Relaxed crystal structures

HfGeTe (P4/nmm), relaxed in PBE:
{"group": "P4/nmm", "origin": 2, "cell": {"a": 3.9, "c": 8.537}, "sites": [["Ge", "2a", 0.75, 0.25, 0], ["Hf", "2c", 0.25, 0.25, 0.2466], ["Te", "2c", 0.25, 0.25, 0.621]]}

HfGeTe (P4/nmm), relaxed in PBE:
{"group": "P4/nmm", "origin": 2, "cell": {"a": 3.749, "c": 10.268}, "sites": [["Ge", "2a", 0.75, 0.25, 0], ["Hf", "2c", 0.25, 0.25, 0.2083], ["Te", "2c", 0.25, 0.25, 0.6609]]}

GeTa3Te6 (Cmc21), relaxed in PBE:
{"group": "Cmc2_1", "cell": {"a": 15.283, "b": 11.648, "c": 6.521}, "sites": [["Ta", "4a", 0, 0.7187, 0.64], ["Ta", "4a", 0, 0.9348, 0.8755], ["Ta", "4a", 0, 0.417, 0.6638], ["Ge", "4a", 0, 0.8254, 0.2636], ["Te", "8b", 0.12, 0.742, 0.9731], ["Te", "8b", 0.1234, 0.0889, 0.0547], ["Te", "8b", 0.1236, 0.4309, 0.9819]]}

ZrGeTe (P4/nmm), relaxed in PBE:
{"group": "P4/nmm", "origin": 2, "cell": {"a": 3.799, "c": 9.541}, "sites": [["Ge", "2a", 0.75, 0.25, 0], ["Zr", "2c", 0.25, 0.25, 0.2271], ["Te", "2c", 0.25, 0.25, 0.6412]]}

CuGeTa4Te4 (Ibam), relaxed in PBE:
{"group": "Ibam", "cell": {"a": 10.409, "b": 20.513, "c": 4.926}, "sites": [["Ge", "4a", 0, 0, 0.25], ["Cu", "4b", 0.5, 0, 0.25], ["Ta", "8j", 0.2109, 0.9588, 0], ["Ta", "8j", 0.0857, 0.104, 0], ["Te", "8j", 0.3564, 0.0884, 0], ["Te", "8j", 0.8542, 0.1782, 0]]}

GeTa4Te4 (Ibam), relaxed in PBE:
{"group": "Ibam", "cell": {"a": 11.427, "b": 19.605, "c": 4.879}, "sites": [["Ge", "4a", 0, 0, 0.25], ["Ta", "8j", 0.1906, 0.954, 0], ["Ta", "8j", 0.079, 0.1109, 0], ["Te", "8j", 0.3233, 0.0781, 0], ["Te", "8j", 0.8663, 0.1882, 0]]}

Zr4GeAsTe4 (P2/m), relaxed in PBE:
{"group": "P2/m", "cell": {"a": 6.761, "b": 3.909, "c": 10.435, "beta": 102.59}, "sites": [["Ge", "1a", 0, 0, 0], ["As", "1e", 0.5, 0.5, 0], ["Zr", "2m", 0.3839, 0, 0.1521], ["Zr", "2n", 0.8849, 0.5, 0.1526], ["Te", "2m", 0.7784, 0, 0.3334], ["Te", "2n", 0.2792, 0.5, 0.3335]]}

Zr5Ge2Te4 (R-3m), relaxed in PBE:
{"group": "R-3m", "cell": {"a": 3.894, "c": 62.348}, "sites": [["Zr", "3a", 0, 0, 0], ["Te", "6c", 0, 0, 0.3639], ["Zr", "6c", 0, 0, 0.0623], ["Ge", "6c", 0, 0, 0.7528], ["Zr", "6c", 0, 0, 0.4444], ["Te", "6c", 0, 0, 0.1405]]}

PtZr4GeTe4 (P2/m), relaxed in PBE:
{"group": "P2/m", "cell": {"a": 6.966, "b": 3.881, "c": 10.371, "beta": 103.48}, "sites": [["Ge", "1a", 0, 0, 0], ["Pt", "1e", 0.5, 0.5, 0], ["Zr", "2m", 0.3818, 0, 0.1556], ["Zr", "2n", 0.8888, 0.5, 0.1544], ["Te", "2m", 0.7732, 0, 0.3326], ["Te", "2n", 0.2736, 0.5, 0.3335]]}

Zr2GeTe2 (R-3m), relaxed in PBE:
{"group": "R-3m", "cell": {"a": 3.896, "c": 30.471}, "sites": [["Ge", "3a", 0, 0, 0], ["Zr", "6c", 0, 0, 0.3852], ["Te", "6c", 0, 0, 0.779]]}

Zr7Ge2As2Te6 (R-3m), relaxed in PBE:
{"group": "R-3m", "cell": {"a": 3.901, "c": 101.114}, "sites": [["Zr", "3a", 0, 0, 0], ["As", "6c", 0, 0, 0.3488], ["Zr", "6c", 0, 0, 0.697], ["Te", "6c", 0, 0, 0.0488], ["Te", "6c", 0, 0, 0.4161], ["Zr", "6c", 0, 0, 0.7676], ["Ge", "6c", 0, 0, 0.1166], ["Zr", "6c", 0, 0, 0.4655], ["Te", "6c", 0, 0, 0.817]]}
